Relaxed structures from a DFT study of these cases:
- bulk wurtzite AlN; stress-free
- bulk fcc Al; stress-free
- a shorted capacitor of wurtzite AlN (0001) between Al(111) electrodes; 10 cation planes thick, fcc Al strained to fit the film, abrupt single-domain model

They can include metastable forms, forms that only their symmetry keeps from distorting, and reference structures, such as a clean host or a free molecule. Many lattices were held, and may come from another functional. Learned potentials proposed many of the starting structures, and made any amorphous part.

A periodic stack of film and electrode (115 Al and 70 N atoms), relaxed in r2SCAN+rVV10 with its third lattice vector free:
185
Lattice="-1.5503 8.0558 0 -7.7517 2.6853 0 -1.0126 -1.1951 38.0955" pbc="T T T"
Al -4.659 2.76 0.036
Al -1.55 2.779 0.038
Al -3.122 5.461 0.037
N -7.762 2.77 1.858
N -4.669 2.763 1.918
N -1.549 2.768 1.919
N -6.213 5.458 1.877
N -3.113 5.467 1.918
N -7.757 8.142 1.875
N -4.662 8.138 1.873
Al -1.557 0.97 2.474
Al -6.222 3.667 2.474
Al -3.111 3.666 2.482
Al -7.755 6.356 2.485
Al -4.668 6.355 2.485
Al -1.553 6.359 2.475
Al -6.21 9.029 2.484
N -1.561 0.975 4.372
N -6.217 3.669 4.372
N -3.111 3.666 4.378
N -7.759 6.354 4.378
N -4.665 6.352 4.378
N -1.555 6.354 4.372
N -6.21 9.033 4.378
Al -7.762 2.77 4.967
Al -4.664 2.772 4.959
Al -1.56 2.769 4.959
Al -6.213 5.456 4.969
Al -3.109 5.458 4.96
Al -7.761 8.143 4.968
Al -4.661 8.141 4.969
N -7.763 2.771 6.862
N -4.663 2.771 6.857
N -1.56 2.769 6.857
N -6.212 5.456 6.863
N -3.111 5.457 6.858
N -7.763 8.142 6.863
N -4.662 8.141 6.863
Al -3.111 3.665 7.446
Al -1.561 0.981 7.452
Al -6.212 3.665 7.451
Al -7.764 6.351 7.45
Al -4.661 6.35 7.451
Al -1.562 6.351 7.451
Al -6.213 9.037 7.451
N -1.561 0.98 9.348
N -6.212 3.665 9.347
N -3.111 3.665 9.344
N -7.763 6.351 9.347
N -4.662 6.35 9.347
N -1.562 6.351 9.348
N -6.213 9.036 9.347
Al -7.762 2.77 9.939
Al -4.661 2.77 9.936
Al -1.561 2.77 9.938
Al -6.213 5.456 9.936
Al -3.112 5.454 9.936
Al -7.763 8.141 9.938
Al -4.662 8.141 9.937
N -7.763 2.77 11.835
N -4.662 2.77 11.833
N -1.562 2.77 11.834
N -6.213 5.455 11.833
N -3.112 5.455 11.833
N -7.763 8.14 11.834
N -4.662 8.14 11.834
Al -1.562 0.98 12.423
Al -6.212 3.665 12.423
Al -3.113 3.665 12.423
Al -7.763 6.35 12.424
Al -4.663 6.349 12.423
Al -9.314 9.035 12.423
Al -6.213 9.035 12.423
N -1.563 0.979 14.319
N -6.213 3.665 14.319
N -3.113 3.664 14.318
N -7.764 6.35 14.319
N -4.663 6.35 14.318
N -9.314 9.035 14.318
N -6.214 9.035 14.318
Al -7.764 2.769 14.906
Al -4.663 2.769 14.907
Al -1.563 2.769 14.906
Al -6.213 5.455 14.907
Al -3.113 5.454 14.906
Al -7.764 8.14 14.906
Al -4.664 8.139 14.906
N -7.764 2.768 16.8
N -4.662 2.769 16.801
N -1.564 2.769 16.801
N -6.212 5.455 16.801
N -3.112 5.454 16.801
N -7.763 8.14 16.801
N -4.663 8.138 16.801
Al -4.662 0.979 17.389
Al -1.563 0.978 17.386
Al -6.213 3.664 17.386
Al -3.113 3.665 17.391
Al -7.764 6.349 17.386
Al -4.661 6.349 17.391
Al -9.315 9.034 17.389
N -4.661 0.979 19.285
N -1.56 0.978 19.279
N -6.213 3.663 19.279
N -3.113 3.666 19.288
N -7.763 6.348 19.278
N -4.658 6.349 19.288
N -9.314 9.031 19.285
Al -7.762 2.768 19.868
Al -4.666 2.771 19.873
Al -1.561 2.767 19.868
Al -6.213 5.453 19.866
Al -3.11 5.454 19.881
Al -7.762 8.136 19.868
Al -4.658 8.142 19.873
N -7.762 2.764 21.76
N -4.672 2.773 21.772
N -1.564 2.77 21.762
N -6.208 5.457 21.759
N -3.109 5.454 21.798
N -7.757 8.131 21.763
N -4.654 8.148 21.771
Al -4.663 0.979 22.374
Al -1.546 0.988 22.401
Al -6.23 3.674 22.395
Al -3.118 3.653 22.393
Al -7.76 6.335 22.389
Al -4.666 6.362 22.387
Al -9.294 9.032 22.394
Al -7.729 4.535 24.892
Al -3.076 5.44 24.944
Al -2.009 0.071 25.013
Al -7.208 1.825 24.992
Al -2.59 2.748 24.996
Al -5.161 3.662 24.999
Al -5.635 6.356 24.981
Al -8.252 7.2 24.973
Al -4.627 0.962 25.057
Al -1.515 1.554 27.316
Al -6.674 3.353 27.338
Al -2.044 4.262 27.331
Al -4.593 5.156 27.313
Al -7.194 6.041 27.266
Al -5.115 7.826 27.337
Al -7.726 8.734 27.338
Al -4.09 2.463 27.358
Al -2.539 6.93 27.393
Al -6.127 4.861 29.611
Al -8.731 5.747 29.593
Al -6.665 7.564 29.62
Al -3.056 1.283 29.736
Al -8.202 3.086 29.727
Al -3.553 3.952 29.748
Al -4.085 6.65 29.741
Al -5.616 2.189 29.763
Al -9.238 8.426 29.757
Al -7.194 6.064 31.766
Al -2.066 0.135 32.039
Al -7.144 1.883 32.042
Al -3.091 5.393 32.048
Al -4.75 0.674 32.126
Al -2.17 2.816 32.079
Al -5.368 3.947 32.121
Al -7.663 4.16 33.671
Al -5.359 6.63 33.691
Al -8.632 7.366 33.675
Al -2.577 6.937 34.145
Al -2.719 0.147 35.622
Al -6.849 2.432 35.622
Al -5.568 4.832 35.569
Al -2.788 4.834 35.622
Al -9.095 5.218 35.575
Al -6.998 8.106 35.568
Al -4.126 2.476 35.701
N -2.578 -0.197 37.499
N -7.208 2.468 37.502
N -5.677 5.145 37.477
N -2.583 5.141 37.499
N -8.779 5.166 37.482
N -7.212 7.844 37.474
N -4.122 2.471 37.632
Al -8.775 1.575 38.035
Al -7.233 4.266 38.068
Al -5.672 6.935 38.063
Al -8.763 6.954 38.066
